Relaxed point defects in K3DySc2O6 (P63/mcm)

Each is one defect in a periodic cell, named by the atoms that it adds and removes. Nearby atoms may have rearranged, and its site needn't be the most stable one. Unless it was free, the lattice is the bulk crystal's, which may come from another functional.

O in place of one K atom (Dy6K17O37Sc12, charge -1), loosely relaxed in r2SCAN:
72
Lattice="8.5508 4.9368 0 0 9.8736 0 0 0 12.286" pbc="T T T"
Dy 5.689 9.865 0.025
O 4.737 8.099 0.976
O 1.981 9.861 1.019
O 4.712 11.624 1.024
O 1.859 3.211 1.09
O 4.84 4.932 1.076
O 7.575 6.625 1.053
O 1.864 6.655 1.078
O 7.696 9.863 1.082
O 7.562 13.077 1.097
K 3.803 3.203 3.048
K 3.827 6.773 3.007
K 6.776 8.173 2.988
K 1.114 1.552 3.051
K 6.634 4.907 3.052
K 0.957 4.974 3.05
K 1.073 8.299 3.052
K 6.473 11.399 3.068
O 4.715 9.124 4.09
O 1.834 3.238 5.015
O 4.833 4.957 5.047
O 7.527 6.642 5.043
O 1.819 6.684 5.043
O 7.695 9.884 5.025
O 7.536 13.103 5.032
O 4.609 8.023 5.1
O 1.912 9.883 5.115
O 4.667 11.738 5.119
Dy 5.641 9.902 6.007
Sc 2.82 1.671 6.124
Dy 2.837 4.958 6.11
Dy 8.52 4.951 6.143
Sc 8.535 8.248 6.131
Sc 8.5 11.513 6.113
Sc 5.667 3.295 6.158
Sc 5.732 6.529 6.203
Sc 2.735 8.262 6.181
O 0.851 4.947 7.237
O 3.825 6.677 7.229
O 6.667 8.178 7.211
O 3.701 9.888 7.217
O 6.657 11.578 7.221
O 0.954 1.743 7.257
O 3.798 3.271 7.284
O 6.554 4.97 7.295
O 0.953 8.163 7.275
K 1.888 3.304 9.204
K 4.724 4.937 9.216
K 1.887 6.563 9.207
K 7.6 6.603 9.212
K 4.749 8.246 9.181
K 1.896 9.887 9.214
K 7.576 9.877 9.187
K 4.739 11.513 9.194
K 7.582 13.145 9.206
O 0.988 1.711 11.142
O 3.836 3.23 11.142
O 6.579 4.919 11.125
O 3.829 6.622 11.114
O 0.988 8.137 11.141
O 6.706 8.163 11.144
O 3.734 9.872 11.142
O 0.871 4.93 11.158
O 6.695 11.572 11.152
Sc 5.7 6.574 12.233
Sc 0.014 3.28 12.251
Dy 2.857 4.931 12.277
Sc 2.87 8.228 12.265
Dy 0.003 9.853 12.258
Sc 2.859 11.502 12.278
Sc 8.542 11.513 12.272
Sc 5.701 13.15 12.253

O in place of one K atom (Dy6K17O37Sc12, charge -3), loosely relaxed in r2SCAN:
72
Lattice="8.5508 4.9368 0 0 9.8736 0 0 0 12.286" pbc="T T T"
Dy 2.831 4.927 0.003
Dy 5.546 9.873 0.736
O 4.611 7.942 1.012
O 1.953 9.868 1.022
O 4.605 11.793 0.96
O 7.559 13.132 1.048
O 1.824 3.211 1.075
O 4.817 4.923 1.058
O 1.821 6.639 1.081
O 7.56 6.601 1.057
O 7.753 9.858 1.113
K 1.13 1.553 3.07
K 3.854 3.039 3.069
K 1.006 4.906 3.073
K 6.588 4.903 3.075
K 3.83 6.669 3.067
K 6.837 8.017 3.055
K 1.227 8.326 3.072
O 5.296 9.919 3.065
K 6.994 11.676 3.059
O 7.735 9.859 5.021
O 1.812 3.21 5.061
O 4.808 4.92 5.081
O 1.81 6.636 5.059
O 7.551 6.603 5.072
O 4.593 7.929 5.12
O 1.946 9.872 5.114
O 7.546 13.128 5.083
O 4.591 11.801 5.179
Dy 5.515 9.868 5.295
Dy 2.82 4.92 6.131
Sc 2.818 1.645 6.21
Sc 5.681 3.283 6.239
Dy 8.532 4.929 6.179
Sc 5.667 6.576 6.223
Sc 2.831 8.21 6.195
Sc 8.473 8.238 6.186
Sc 8.472 11.497 6.195
O 6.675 8.115 7.218
O 3.7 9.86 7.18
O 6.685 11.617 7.243
O 0.952 1.709 7.317
O 0.82 4.93 7.287
O 6.56 4.938 7.333
O 3.781 6.608 7.345
O 0.963 8.141 7.305
O 3.778 3.259 7.362
K 1.849 3.323 9.208
K 4.712 4.935 9.213
K 1.859 6.537 9.21
K 7.57 6.603 9.215
K 4.773 8.302 9.203
K 1.924 9.859 9.213
K 7.454 9.863 9.208
K 4.772 11.431 9.205
K 7.581 13.141 9.215
O 0.962 1.715 11.105
O 3.783 3.257 11.068
O 0.831 4.93 11.135
O 6.567 4.935 11.094
O 3.79 6.61 11.079
O 0.969 8.137 11.119
O 6.668 8.147 11.228
O 6.676 11.585 11.211
O 3.73 9.859 11.252
Sc 2.828 1.645 12.22
Sc 5.685 3.283 12.191
Sc 5.673 6.577 12.2
Sc 2.842 8.211 12.234
Sc 8.492 8.237 12.239
Sc 8.49 11.495 12.234
Dy 8.545 14.806 12.242

O in place of one K atom (Dy6K17O37Sc12, charge -2, atomic moments summing to 0.8 μB), loosely relaxed in r2SCAN:
72
Lattice="8.5508 4.9368 0 0 9.8736 0 0 0 12.286" pbc="T T T"
Dy 2.852 4.929 0
Dy 5.673 9.854 0.075
O 4.716 8.068 0.942
O 1.975 9.847 1.013
O 4.705 11.643 1.005
O 1.854 3.201 1.09
O 4.838 4.925 1.068
O 7.567 6.619 1.05
O 1.855 6.654 1.08
O 7.701 9.861 1.085
O 7.56 13.083 1.087
K 6.757 8.154 3.028
K 1.135 1.533 3.076
K 3.812 3.175 3.07
K 6.603 4.927 3.08
K 0.977 4.956 3.068
K 3.829 6.913 3.059
K 1.046 8.287 3.076
K 6.534 11.475 3.056
O 4.842 9.635 3.701
O 1.832 3.222 5.03
O 1.828 6.66 5.043
O 7.725 9.875 5.019
O 7.545 13.106 5.031
O 4.829 4.939 5.065
O 7.546 6.623 5.054
O 1.928 9.863 5.125
O 4.641 7.958 5.194
O 4.639 11.799 5.159
Dy 5.577 9.868 5.824
Dy 2.845 4.946 6.13
Sc 8.516 8.24 6.144
Sc 8.496 11.504 6.133
Sc 2.821 1.663 6.152
Sc 5.681 3.296 6.193
Dy 8.53 4.934 6.162
Sc 5.683 6.562 6.208
Sc 2.813 8.224 6.165
O 6.677 8.175 7.212
O 3.71 9.883 7.216
O 6.667 11.57 7.212
O 0.958 1.728 7.284
O 3.786 3.264 7.33
O 0.845 4.935 7.254
O 6.571 4.941 7.326
O 3.786 6.598 7.344
O 0.963 8.144 7.285
K 1.879 3.309 9.205
K 4.725 4.916 9.217
K 1.87 6.543 9.204
K 7.59 6.597 9.199
K 4.755 8.251 9.163
K 1.899 9.868 9.197
K 7.545 9.868 9.158
K 4.753 11.484 9.169
K 7.587 13.127 9.199
O 0.983 1.708 11.14
O 3.823 3.224 11.139
O 6.581 4.913 11.12
O 3.817 6.603 11.105
O 0.98 8.133 11.137
O 3.733 9.868 11.146
O 0.861 4.923 11.163
O 6.701 8.164 11.152
O 6.689 11.556 11.161
Sc 5.69 6.565 12.222
Sc 5.698 13.147 12.242
Sc 0 3.276 12.256
Sc 2.861 8.218 12.251
Dy 0 9.852 12.256
Sc 2.855 11.498 12.271
Sc 8.538 11.504 12.267

O in place of one Dy atom (Dy5K18O37Sc12, charge +1, atomic moments summing to 1.7 μB), loosely relaxed in r2SCAN:
72
Lattice="8.5508 4.9368 0 0 9.8736 0 0 0 12.286" pbc="T T T"
Sc 8.537 8.139 0.035
Sc 8.501 11.405 0.012
Sc 2.782 11.464 0.032
Sc 5.628 13.065 0.011
Sc 5.754 6.66 0.111
Sc 2.902 8.306 0.109
O 4.908 4.923 0.996
O 1.811 6.713 0.994
O 1.872 3.241 1.079
O 4.71 8.155 1.128
O 7.667 9.908 1.102
O 4.753 11.591 1.105
O 7.465 6.843 1.178
O 2.195 9.888 1.179
O 7.425 12.861 1.258
K 0.923 1.597 2.989
K 6.699 4.958 3.019
K 0.947 8.279 3.018
K 3.802 3.281 3.073
K 0.943 4.933 3.073
K 3.792 6.566 3.093
K 6.633 8.267 3.146
K 3.844 9.877 3.147
K 6.606 11.439 3.193
O 1.855 3.21 5.016
O 4.838 4.93 5.012
O 7.554 6.65 5.039
O 1.852 6.654 5.012
O 1.983 9.866 5.038
O 7.677 9.859 5.049
O 4.701 11.577 5.049
O 7.559 13.089 5.017
O 4.701 8.14 5.051
Sc 2.84 1.642 6.134
Sc 0.004 3.28 6.134
Dy 2.849 4.932 6.121
Sc 5.7 6.57 6.14
Sc 2.842 8.221 6.14
Dy -0.001 9.87 6.122
Sc 8.547 11.509 6.117
Sc 5.696 13.156 6.116
Dy 5.691 9.854 6.18
O 0.993 1.718 7.247
O 3.851 3.232 7.241
O 0.876 4.95 7.241
O 6.571 4.925 7.247
O 0.981 8.152 7.246
O 6.68 11.568 7.229
O 3.829 6.63 7.262
O 6.693 8.134 7.26
O 3.701 9.862 7.26
K 1.94 3.357 9.149
K 7.548 13.076 9.079
K 4.804 4.959 9.177
K 1.893 6.64 9.176
K 7.661 6.558 9.229
K 4.748 8.219 9.202
K 7.608 9.824 9.189
K 1.852 9.911 9.228
K 4.706 11.499 9.189
O 1.078 1.862 11.086
O 3.895 3.247 11.157
O 7.023 4.71 11.209
O 0.868 5 11.156
O 3.854 6.682 11.176
O 6.685 8.129 11.175
O 0.556 8.446 11.207
O 3.701 9.852 11.175
O 6.675 11.561 11.173
O 8.392 14.539 11.674
Dy 2.864 4.96 12.231
Dy 5.694 9.859 12.255

O in place of one Dy atom (Dy5K18O37Sc12, charge -1), loosely relaxed in r2SCAN:
72
Lattice="8.5508 4.9368 0 0 9.8736 0 0 0 12.286" pbc="T T T"
Sc 2.761 1.619 0.007
Sc 0.033 3.204 0.003
Dy 5.697 9.86 0.005
Sc 5.779 6.631 0.117
Sc 2.871 8.315 0.117
Sc 8.445 11.511 0.108
Sc 5.745 13.065 0.11
O 4.889 4.946 1.069
O 1.843 6.711 1.066
O 4.698 8.133 1.129
O 7.657 9.859 1.113
O 4.711 11.556 1.113
O 1.883 3.258 1.156
O 7.462 6.839 1.178
O 2.196 9.877 1.181
O 7.424 12.851 1.249
K 0.915 1.583 2.947
K 6.742 4.927 2.946
K 0.899 8.303 2.947
K 3.815 3.272 3.048
K 0.93 4.939 3.049
K 3.794 6.564 3.074
K 6.634 8.261 3.115
K 3.842 9.876 3.118
K 6.598 11.428 3.136
O 1.856 3.212 5.022
O 4.836 4.93 5.017
O 1.853 6.654 5.017
O 7.552 6.656 5.049
O 1.988 9.869 5.049
O 7.556 13.086 5.027
O 4.702 8.141 5.056
O 7.674 9.855 5.055
O 4.698 11.574 5.059
Sc 2.84 1.647 6.145
Sc 0.008 3.286 6.142
Dy 2.848 4.932 6.125
Sc 5.699 6.571 6.149
Sc 2.843 8.22 6.148
Sc 8.543 11.51 6.114
Sc 5.697 13.155 6.115
Dy 8.549 14.808 6.117
Dy 5.691 9.853 6.185
O 0.993 1.722 7.245
O 3.857 3.234 7.239
O 6.571 4.927 7.236
O 0.874 4.957 7.24
O 0.98 8.151 7.234
O 6.678 11.565 7.225
O 3.826 6.629 7.262
O 6.698 8.133 7.264
O 3.697 9.866 7.264
K 7.533 13.061 9.102
K 1.972 3.411 9.192
K 4.823 4.959 9.236
K 1.879 6.659 9.239
K 4.747 8.218 9.239
K 7.698 6.543 9.295
K 7.623 9.832 9.252
K 1.818 9.935 9.297
K 4.703 11.516 9.252
O 1.154 1.988 11.09
O 6.871 4.663 11.122
O 0.582 8.291 11.116
O 3.934 3.28 11.178
O 0.877 5.039 11.178
O 3.846 6.665 11.165
O 6.677 8.113 11.158
O 3.695 9.838 11.156
O 6.651 11.517 11.167
O 8.393 14.548 11.236
Dy 2.86 4.951 12.237

O in place of one Dy atom (Dy5K18O37Sc12, charge -3), loosely relaxed in r2SCAN:
72
Lattice="8.5508 4.9368 0 0 9.8736 0 0 0 12.286" pbc="T T T"
Sc 5.755 3.323 0
Dy 5.642 9.873 0.034
O 1.339 9.801 0.596
O 1.814 3.213 1.14
O 1.824 6.665 1.143
O 7.41 6.829 1.148
O 4.687 8.137 1.086
O 7.623 9.87 1.105
O 4.728 11.607 1.097
O 4.776 4.929 1.153
O 7.427 12.921 1.153
O 2.495 9.969 1.51
K 0.858 1.578 2.91
K 6.71 4.933 2.88
K 0.89 8.345 2.877
K 3.775 3.235 2.987
K 0.898 4.946 2.989
K 3.784 6.614 2.993
K 6.63 8.25 3.042
K 6.642 11.498 3.046
K 4.058 9.865 3.226
O 1.836 3.203 5
O 4.839 4.932 5.007
O 7.549 6.648 5.033
O 1.838 6.666 5.004
O 1.998 9.869 5.042
O 7.649 9.866 5.049
O 7.556 13.096 5.03
O 4.722 8.154 5.08
O 4.719 11.584 5.088
Sc 2.83 1.644 6.142
Sc 5.704 3.296 6.133
Dy 2.841 4.931 6.059
Dy 8.546 4.936 6.129
Sc 5.697 6.572 6.134
Sc 2.84 8.22 6.14
Sc 8.545 8.215 6.123
Sc 8.538 11.524 6.118
Dy 5.708 9.868 6.219
O 0.983 1.718 7.225
O 3.826 3.236 7.205
O 0.864 4.933 7.183
O 6.563 4.935 7.228
O 3.823 6.628 7.208
O 0.985 8.148 7.215
O 6.697 8.135 7.26
O 3.692 9.872 7.261
O 6.694 11.604 7.259
K 1.903 3.366 9.18
K 4.665 4.929 9.21
K 1.903 6.493 9.173
K 4.695 8.204 9.265
K 7.614 9.87 9.268
K 4.692 11.535 9.27
K 7.601 6.502 9.351
K 1.747 9.864 9.378
K 7.602 13.236 9.35
O 1.037 1.962 11.019
O 1.044 7.894 11.011
O 6.315 4.936 11.086
O 3.755 6.652 11.149
O 6.637 8.169 11.098
O 3.657 9.873 11.142
O 6.634 11.568 11.093
O 3.76 3.208 11.166
O 0.84 4.935 11.177
Sc 2.691 1.63 12.234
Dy 2.81 4.935 12.249
Sc 8.499 8.145 12.246
Sc 2.717 8.236 12.234
Sc 8.495 11.608 12.243
Sc 5.744 6.538 12.277

O in place of one Dy atom (Dy5K18O37Sc12, charge -5), loosely relaxed in r2SCAN:
72
Lattice="8.5508 4.9368 0 0 9.8736 0 0 0 12.286" pbc="T T T"
Sc 0.009 3.252 -0.001
Sc 6.158 13.37 0.03
Dy 5.709 9.96 0.053
O 1.859 6.722 1.122
O 2.148 9.907 1.13
O 7.686 9.884 1.129
O 1.896 3.294 1.189
O 4.864 5.038 1.178
O 7.505 6.869 1.19
O 4.746 8.222 1.152
O 4.599 11.498 1.155
O 7.154 12.81 1.717
K 0.814 8.363 2.812
K 0.93 1.594 2.856
K 3.956 3.29 2.927
K 0.92 5.003 2.958
K 6.703 5.024 2.977
K 3.773 6.645 2.955
K 6.63 8.241 3.039
K 3.757 9.839 3.017
K 6.457 11.199 3.176
O 1.843 3.195 5.003
O 4.84 4.934 5.029
O 1.844 6.657 5.004
O 1.958 9.866 5.046
O 7.554 6.642 5.06
O 4.715 8.164 5.057
O 7.667 9.838 5.094
O 4.683 11.568 5.103
O 7.534 13.069 5.087
Sc 2.832 1.635 6.126
Dy 2.84 4.917 6.051
Sc 5.696 6.57 6.149
Sc 2.828 8.22 6.127
Sc 8.542 8.208 6.136
Sc 8.538 11.516 6.134
Dy 8.538 14.79 6.149
Dy 5.682 9.853 6.217
Sc 5.7 13.155 6.153
O 0.979 1.709 7.219
O 3.807 3.231 7.204
O 0.873 4.91 7.185
O 6.554 4.929 7.233
O 3.835 6.636 7.175
O 0.998 8.129 7.204
O 3.69 9.863 7.244
O 6.682 8.132 7.266
O 6.689 11.586 7.259
K 2.022 6.344 9.133
K 1.895 3.326 9.231
K 4.679 4.928 9.205
K 4.656 8.213 9.336
K 7.628 9.892 9.309
K 1.876 10.001 9.349
K 4.774 11.607 9.317
K 7.653 6.527 9.42
K 7.788 13.274 9.45
O 1.599 7.993 10.698
O 6.251 5.148 10.995
O 1.075 1.951 11.106
O 3.755 3.285 11.09
O 6.702 8.232 11.115
O 3.786 9.969 11.104
O 6.638 11.517 11.088
O 0.909 4.982 11.151
O 3.912 6.656 11.222
O 8.084 13.496 11.898
Dy 2.921 4.952 12.239
Sc 2.796 8.313 12.189
Sc 2.804 1.629 12.282
Sc 5.772 6.616 12.273
Sc 0.019 6.754 12.28

O in place of one Dy atom (Dy5K18O37Sc12, charge -2, atomic moments summing to 0.9 μB), loosely relaxed in r2SCAN:
72
Lattice="8.5508 4.9368 0 0 9.8736 0 0 0 12.286" pbc="T T T"
Sc 2.775 1.609 0.018
Sc 0 3.188 0.012
Sc 5.764 3.329 0.014
Sc 5.783 6.531 0.014
Dy 5.689 9.877 0.013
Sc 2.899 8.287 0.121
Sc 8.458 11.502 0.125
O 1.833 6.681 1.129
O 4.706 8.169 1.134
O 7.659 9.877 1.136
O 4.71 11.578 1.1
O 1.849 3.24 1.17
O 4.811 4.947 1.166
O 7.454 6.823 1.17
O 2.205 9.867 1.201
O 7.443 12.896 1.206
K 0.904 1.57 2.932
K 6.732 4.937 2.933
K 0.897 8.312 2.938
K 3.81 3.266 3.023
K 0.93 4.934 3.049
K 3.803 6.593 3.05
K 6.626 8.26 3.084
K 3.857 9.89 3.1
K 6.599 11.471 3.103
O 1.851 3.213 5.018
O 4.838 4.934 5.023
O 1.847 6.663 5.021
O 1.981 9.872 5.043
O 7.555 13.092 5.039
O 7.552 6.658 5.05
O 4.712 8.16 5.058
O 7.675 9.867 5.06
O 4.71 11.581 5.063
Sc 2.841 1.65 6.129
Sc 5.7 3.292 6.131
Dy 2.846 4.935 6.104
Dy 8.544 4.939 6.135
Sc 2.848 8.227 6.133
Sc 8.54 11.522 6.134
Sc 0 3.282 6.153
Sc 5.7 6.578 6.152
Dy 5.702 9.867 6.19
O 0.997 1.72 7.239
O 3.835 3.227 7.226
O 0.877 4.948 7.231
O 6.556 4.932 7.237
O 3.822 6.645 7.234
O 0.986 8.16 7.241
O 6.698 8.139 7.265
O 3.712 9.873 7.251
O 6.689 11.59 7.256
K 1.916 3.366 9.214
K 4.671 4.955 9.214
K 1.895 6.577 9.195
K 1.92 9.937 9.236
K 7.526 13.175 9.239
K 4.761 8.188 9.266
K 7.621 9.837 9.266
K 4.73 11.544 9.271
K 7.683 6.43 9.414
O 1.114 1.931 11.105
O 6.313 4.932 11.106
O 0.991 8.122 11.073
O 6.689 8.154 11.146
O 3.831 3.232 11.187
O 0.864 5.014 11.187
O 3.761 6.686 11.18
O 0.297 9.364 11.185
O 3.72 9.852 11.153
O 6.695 11.566 11.151
Dy 2.842 4.937 12.263

O in place of one Dy atom (Dy5K18O37Sc12, charge -4, atomic moments summing to 0.9 μB), loosely relaxed in r2SCAN:
72
Lattice="8.5508 4.9368 0 0 9.8736 0 0 0 12.286" pbc="T T T"
Sc 5.944 3.434 0.022
Dy 5.724 9.939 0.033
O 8.066 13.64 0.091
O 4.856 5.001 1.148
O 1.863 6.697 1.14
O 4.746 8.217 1.122
O 2.199 9.907 1.133
O 7.706 9.885 1.088
O 4.648 11.56 1.084
O 1.893 3.275 1.158
O 7.487 6.871 1.152
O 7.114 12.744 1.634
K 0.802 8.378 2.786
K 0.925 1.592 2.859
K 6.72 5.011 2.944
K 3.914 3.278 2.952
K 0.925 4.982 2.974
K 3.79 6.639 2.971
K 6.641 8.24 3.036
K 3.796 9.862 3.029
K 6.489 11.204 3.211
O 1.855 3.2 4.999
O 4.853 4.935 5.012
O 7.563 6.647 5.047
O 1.847 6.666 5.003
O 4.728 8.179 5.045
O 1.973 9.866 5.035
O 7.681 9.841 5.095
O 4.694 11.567 5.095
O 7.544 13.067 5.059
Dy 2.852 4.929 6.049
Sc 0.009 3.274 6.134
Sc 5.701 6.574 6.13
Sc 2.842 8.223 6.113
Sc 2.838 11.511 6.126
Sc 8.547 11.523 6.14
Sc 5.713 13.158 6.148
Dy 8.547 14.791 6.135
Dy 5.695 9.859 6.222
O 0.989 1.704 7.225
O 3.825 3.232 7.198
O 0.893 4.924 7.195
O 6.56 4.936 7.225
O 3.841 6.643 7.177
O 1.005 8.142 7.216
O 3.698 9.865 7.249
O 6.699 8.133 7.257
O 6.699 11.597 7.267
K 1.992 6.454 9.144
K 1.928 3.33 9.214
K 4.657 4.945 9.18
K 4.733 8.208 9.279
K 1.85 9.909 9.342
K 7.649 9.914 9.28
K 4.772 11.588 9.29
K 7.65 6.543 9.361
K 7.718 13.336 9.494
O 1.31 7.929 10.909
O 6.267 5.075 10.997
O 1.091 1.913 11.077
O 3.835 3.276 11.136
O 0.916 4.968 11.141
O 6.705 8.22 11.097
O 3.766 9.913 11.083
O 6.695 11.587 11.108
O 3.869 6.682 11.174
Dy 2.889 4.964 12.228
Sc 5.78 6.596 12.249
Sc 2.794 8.304 12.222
Sc 2.801 1.632 12.261
Sc 0.023 3.235 12.261
Sc 0.025 6.751 12.267

O in place of one Sc atom (Dy6K18O37Sc11, charge +1), loosely relaxed in r2SCAN:
72
Lattice="8.5508 4.9368 0 0 9.8736 0 0 0 12.286" pbc="T T T"
Sc 5.727 3.317 0.017
Sc 2.841 8.248 0.028
O 8.294 8.242 0.704
O 4.837 4.965 1.078
O 1.807 6.652 1.103
O 7.626 7.035 1.141
O 4.683 8.147 1.091
O 1.967 9.862 1.112
O 4.801 11.543 1.092
O 7.588 13.167 1.094
O 7.669 9.426 1.231
O 2.173 3.135 1.258
K 3.769 6.558 3.049
K 0.993 1.665 3.088
K 3.933 3.281 3.12
K 0.998 4.875 3.092
K 6.657 4.956 3.092
K 0.945 8.234 3.061
K 3.791 9.898 3.056
K 6.707 11.5 3.073
K 6.508 8.192 3.224
O 1.875 3.212 5.026
O 4.846 4.933 5.036
O 1.847 6.637 5.013
O 7.556 6.644 5.026
O 4.686 8.154 5.04
O 1.979 9.873 5.018
O 7.675 9.859 5.011
O 4.735 11.576 5.037
O 7.546 13.095 5.016
Dy 0 0.001 6.136
Sc 0.007 3.284 6.149
Dy 2.85 4.925 6.137
Sc 2.845 8.222 6.096
Sc 2.854 11.52 6.138
Sc 8.542 11.512 6.134
Sc 5.708 13.155 6.148
Sc 5.69 6.569 6.159
Dy 5.703 9.871 6.164
O 0.999 1.719 7.236
O 3.846 3.214 7.248
O 0.859 4.937 7.228
O 3.834 6.637 7.219
O 0.982 8.15 7.209
O 6.698 8.143 7.236
O 3.712 9.875 7.216
O 6.57 4.937 7.253
O 6.695 11.584 7.256
K 1.92 6.645 9.144
K 4.635 8.222 9.126
K 4.747 4.936 9.203
K 1.937 9.842 9.153
K 4.742 11.516 9.207
K 7.587 13.17 9.187
K 1.858 3.316 9.266
K 7.642 6.637 9.256
K 7.625 9.808 9.26
O 6.352 8.098 11.005
O 1.204 1.528 11.068
O 0.95 5.243 11.069
O 3.871 3.223 11.189
O 6.587 4.984 11.206
O 3.755 6.624 11.18
O 0.975 8.263 11.172
O 3.753 9.832 11.192
O 6.733 11.564 11.215
Sc 5.529 6.61 12.138
Dy 0.048 0.112 12.225
Sc 0.085 6.72 12.151
Dy 5.699 9.796 12.174
Sc 2.873 11.496 12.245
Dy 2.735 4.878 12.259

O in place of one Sc atom (Dy6K18O37Sc11, charge -1), loosely relaxed in r2SCAN:
72
Lattice="8.5508 4.9368 0 0 9.8736 0 0 0 12.286" pbc="T T T"
Sc 2.853 8.239 -0.001
Sc 5.709 13.162 0.011
O 4.797 4.903 1.082
O 1.826 6.668 1.099
O 4.683 8.186 1.114
O 1.969 9.89 1.113
O 4.792 11.546 1.095
O 7.577 13.108 1.081
O 7.343 6.548 1.239
O 8.431 8.417 1.153
O 7.777 9.681 1.191
O 2.092 3.212 1.259
K 0.905 1.693 3.024
K 3.809 6.56 3.016
K 0.944 8.248 3.023
K 3.791 9.906 3.025
K 3.892 3.268 3.077
K 1.028 4.927 3.103
K 6.613 4.876 3.073
K 6.593 8.189 3.107
K 6.694 11.499 3.051
O 1.87 3.217 5.031
O 4.835 4.925 5.045
O 1.861 6.647 5.013
O 7.552 6.647 5.039
O 4.708 8.157 5.015
O 1.979 9.877 5.009
O 7.688 9.865 5.017
O 4.732 11.583 5.035
O 7.554 13.083 5.025
Dy 0.001 0.002 6.127
Sc 2.849 1.646 6.127
Sc 0.008 3.286 6.148
Dy 2.852 4.929 6.143
Sc 5.697 6.576 6.142
Sc 2.854 8.224 6.083
Dy 5.711 9.866 6.142
Sc 8.548 11.513 6.136
Sc 5.708 13.153 6.149
O 0.998 1.713 7.23
O 3.845 3.215 7.244
O 0.865 4.939 7.231
O 6.572 4.935 7.245
O 3.839 6.65 7.209
O 6.695 8.146 7.233
O 0.99 8.156 7.199
O 3.72 9.873 7.202
O 6.698 11.579 7.251
K 1.941 6.67 9.148
K 4.742 4.954 9.226
K 4.656 8.214 9.159
K 1.947 9.825 9.169
K 4.741 11.515 9.212
K 7.602 13.171 9.205
K 1.836 3.307 9.288
K 7.643 6.63 9.288
K 7.622 9.797 9.288
O 1.202 1.501 11.045
O 0.968 5.264 11.01
O 6.368 8.087 11.023
O 3.848 3.219 11.151
O 6.571 4.937 11.15
O 3.766 6.648 11.187
O 0.988 8.249 11.159
O 3.768 9.848 11.173
O 6.713 11.564 11.161
Sc 0.082 6.7 12.119
Dy 2.739 4.903 12.235
Sc 5.633 6.598 12.212
Dy 5.717 9.795 12.181
Sc 2.845 11.508 12.23
Dy 0.005 0.162 12.254

O in place of one Sc atom (Dy6K18O37Sc11, charge -3), loosely relaxed in r2SCAN:
72
Lattice="8.5508 4.9368 0 0 9.8736 0 0 0 12.286" pbc="T T T"
Sc 5.701 13.137 0.003
O 8.143 9.612 0.519
O 4.775 4.86 1.08
O 1.846 6.639 1.125
O 4.701 8.14 1.149
O 1.983 9.841 1.144
O 4.782 11.553 1.068
O 7.58 13.122 1.064
O 2.18 3.105 1.237
O 7.348 6.407 1.237
O 7.332 10.131 1.669
K 0.894 1.684 2.932
K 0.929 4.835 2.944
K 6.591 4.865 3.044
K 3.786 6.528 2.988
K 6.63 8.11 3.039
K 0.913 8.205 2.992
K 3.834 9.898 2.988
K 3.861 3.269 3.051
K 6.521 11.735 3.158
O 1.855 3.207 5.031
O 1.851 6.63 5.008
O 4.712 8.146 5.012
O 1.974 9.87 5.009
O 7.672 9.871 5.046
O 4.835 4.914 5.065
O 7.552 6.639 5.055
O 4.702 11.59 5.083
O 7.551 13.102 5.084
Dy 0 0.004 6.138
Sc 0 3.289 6.137
Dy 2.837 4.92 6.13
Sc 5.694 6.571 6.146
Sc 2.853 8.219 6.073
Dy 5.702 9.858 6.144
Sc 2.841 11.512 6.131
Sc 8.544 11.504 6.135
Sc 5.696 13.159 6.204
O 0.995 1.714 7.23
O 0.863 4.936 7.222
O 3.837 6.643 7.191
O 6.688 8.141 7.231
O 1 8.154 7.187
O 3.708 9.855 7.199
O 3.83 3.215 7.258
O 6.568 4.936 7.264
O 6.689 11.569 7.263
K 1.991 6.718 9.16
K 4.665 8.195 9.205
K 1.97 9.81 9.213
K 7.635 13.144 9.248
K 1.854 3.291 9.303
K 4.724 4.958 9.279
K 7.66 6.613 9.325
K 7.635 9.764 9.344
K 4.741 11.47 9.268
O 1.059 5.269 10.875
O 1.211 1.483 11.025
O 6.366 8.029 11.006
O 3.856 3.208 11.113
O 6.583 4.903 11.114
O 6.695 11.568 11.121
O 3.78 6.609 11.197
O 1.015 8.219 11.154
O 3.804 9.797 11.186
Sc 0.051 6.635 12.176
Dy 0.005 0.148 12.276
Dy 2.688 4.836 12.256
Sc 5.691 6.549 12.267
Sc 2.884 8.209 12.258
Dy 5.842 9.76 12.267
Sc 2.864 11.506 12.279

O in place of one Sc atom (Dy6K18O37Sc11, charge -2, atomic moments summing to 0.9 μB), loosely relaxed in r2SCAN:
72
Lattice="8.5508 4.9368 0 0 9.8736 0 0 0 12.286" pbc="T T T"
Dy 2.746 4.84 0.027
Dy 8.546 5.115 0.001
Sc 2.855 11.513 0.007
Sc 5.698 13.144 0.006
O 8.116 9.411 0.365
O 4.769 4.879 1.092
O 1.818 6.631 1.128
O 4.695 8.162 1.135
O 1.977 9.847 1.135
O 4.807 11.54 1.082
O 7.565 13.121 1.084
O 7.331 6.431 1.239
O 2.187 3.121 1.258
O 7.539 10.127 1.469
K 0.891 1.684 2.954
K 1.004 4.838 3.016
K 3.803 6.552 3.013
K 0.92 8.22 3.013
K 6.651 8.166 3.023
K 3.806 9.9 3.006
K 3.898 3.252 3.075
K 6.592 4.863 3.062
K 6.595 11.626 3.129
O 1.861 3.203 5.041
O 1.855 6.629 5.008
O 7.552 6.642 5.043
O 4.711 8.147 5.012
O 1.973 9.872 5.011
O 7.682 9.867 5.026
O 4.83 4.917 5.064
O 4.717 11.585 5.07
O 7.546 13.088 5.068
Dy 2.842 4.921 6.14
Dy 8.548 4.935 6.135
Sc 5.698 6.567 6.144
Sc 2.847 8.219 6.08
Sc 8.548 8.216 6.14
Dy 5.705 9.858 6.142
Sc 2.847 11.508 6.135
Sc 8.549 11.507 6.136
Sc 5.696 13.157 6.193
O 0.996 1.71 7.233
O 0.859 4.931 7.236
O 3.833 6.647 7.2
O 6.688 8.142 7.236
O 0.995 8.151 7.203
O 3.714 9.853 7.205
O 3.831 3.213 7.263
O 6.569 4.933 7.263
O 6.693 11.569 7.263
K 1.949 6.674 9.155
K 4.649 8.185 9.186
K 1.956 9.814 9.211
K 7.61 13.164 9.239
K 1.85 3.287 9.299
K 4.734 4.959 9.276
K 7.652 6.607 9.31
K 7.6 9.781 9.305
K 4.729 11.488 9.255
O 1.208 1.503 11.046
O 0.994 5.279 10.956
O 6.357 8.039 10.996
O 3.846 3.217 11.137
O 6.574 4.909 11.141
O 6.705 11.579 11.144
O 3.748 6.614 11.191
O 0.985 8.215 11.162
O 3.784 9.796 11.178
Sc 0.048 6.721 12.196
Dy 5.775 9.776 12.216
Sc 5.685 6.546 12.278
Sc 2.868 8.219 12.274
